Relaxed surfaces of ScRh (Pm-3m)

Miller indices refer to the conventional cell with roughly a = 3.2 Å. A slab's termination, or an adsorbate's site, needn't be the most stable one. Unless it was free, the lattice is the bulk crystal's, which may come from another functional.

A (110) slab with CO added as an adsorbate (CORh16Sc16), relaxed in r2SCAN with the first 16 atoms held:
34
Lattice="6.42 4.5396 0 -6.42 4.5396 0 0 0 21.7095" pbc="T T F"
Sc 0 0 6.151
Sc -3.21 4.54 6.151
Sc 0 4.54 6.151
Sc 3.21 4.54 6.151
Rh -1.605 2.27 6.361
Rh 1.605 2.27 6.361
Rh -1.605 6.809 6.361
Rh 1.605 6.809 6.361
Rh -4.815 4.54 8.436
Rh -1.605 4.54 8.436
Rh 1.605 4.54 8.436
Rh 4.815 4.54 8.436
Sc -3.21 2.27 8.463
Sc 0 2.27 8.463
Sc 3.21 2.27 8.463
Sc 0 6.809 8.463
Sc -6.407 4.539 10.741
Sc -3.224 4.54 10.741
Sc -0.038 4.54 10.718
Sc 3.248 4.54 10.717
Rh -1.605 2.27 10.782
Rh 1.605 2.324 10.803
Rh -1.605 6.809 10.782
Rh 1.605 6.755 10.804
Rh -4.815 4.54 12.838
Rh -1.618 4.54 12.835
Rh 4.827 4.54 12.835
Rh 1.604 4.54 13.018
Sc -3.2 2.289 13.069
Sc -0.01 2.251 13.068
Sc -3.2 6.791 13.068
Sc -0.01 6.829 13.069
C 1.6 4.533 14.867
O 1.598 4.528 16.026

A (110) slab with CO added as an adsorbate (CORh16Sc16), relaxed in r2SCAN with the first 16 atoms held:
34
Lattice="6.42 4.5396 0 -6.42 4.5396 0 0 0 21.7095" pbc="T T F"
Sc 0 0 6.151
Sc -3.21 4.54 6.151
Sc 0 4.54 6.151
Sc 3.21 4.54 6.151
Rh -1.605 2.27 6.361
Rh 1.605 2.27 6.361
Rh -1.605 6.809 6.361
Rh 1.605 6.809 6.361
Rh -4.815 4.54 8.436
Rh -1.605 4.54 8.436
Rh 1.605 4.54 8.436
Rh 4.815 4.54 8.436
Sc -3.21 2.27 8.463
Sc 0 2.27 8.463
Sc 3.21 2.27 8.463
Sc 0 6.809 8.463
Sc -0.001 0.03 10.727
Sc -3.178 4.544 10.695
Sc 3.178 4.544 10.696
Rh -1.608 2.258 10.804
Rh 1.608 2.256 10.804
Sc 0 4.54 10.757
Rh -1.605 6.837 10.793
Rh 1.606 6.838 10.792
Rh -1.667 4.572 12.839
Rh 1.665 4.575 12.838
Rh -4.908 4.581 12.897
Rh 4.908 4.577 12.896
Sc -3.197 2.263 13.045
Sc 3.196 2.262 13.045
Sc -0.001 6.764 13.113
Sc 0 2.502 13.292
C 0 0.224 14.197
O -0.001 1.126 15.049

A (110) slab with CO added as an adsorbate (CORh16Sc16), relaxed in r2SCAN with the first 16 atoms held:
34
Lattice="6.42 4.5396 0 -6.42 4.5396 0 0 0 21.7095" pbc="T T F"
Sc 0 0 6.151
Sc -3.21 4.54 6.151
Sc 0 4.54 6.151
Sc 3.21 4.54 6.151
Rh -1.605 2.27 6.361
Rh 1.605 2.27 6.361
Rh -1.605 6.809 6.361
Rh 1.605 6.809 6.361
Rh -4.815 4.54 8.436
Rh -1.605 4.54 8.436
Rh 1.605 4.54 8.436
Rh 4.815 4.54 8.436
Sc -3.21 2.27 8.463
Sc 0 2.27 8.463
Sc 3.21 2.27 8.463
Sc 0 6.809 8.463
Sc 0 0 10.744
Sc -3.196 4.54 10.722
Sc 0 4.54 10.722
Sc 3.196 4.54 10.722
Rh -1.615 2.255 10.793
Rh 1.615 2.255 10.793
Rh -1.615 6.824 10.793
Rh 1.615 6.824 10.793
Rh -1.671 4.54 12.833
Rh 1.671 4.54 12.833
Rh -4.986 4.54 12.956
Rh 4.986 4.54 12.956
Sc -3.21 2.27 13.077
Sc 3.21 2.27 13.077
Sc 0 2.409 13.082
Sc 0 6.67 13.082
C 0 0 14.407
O 0 0 15.592
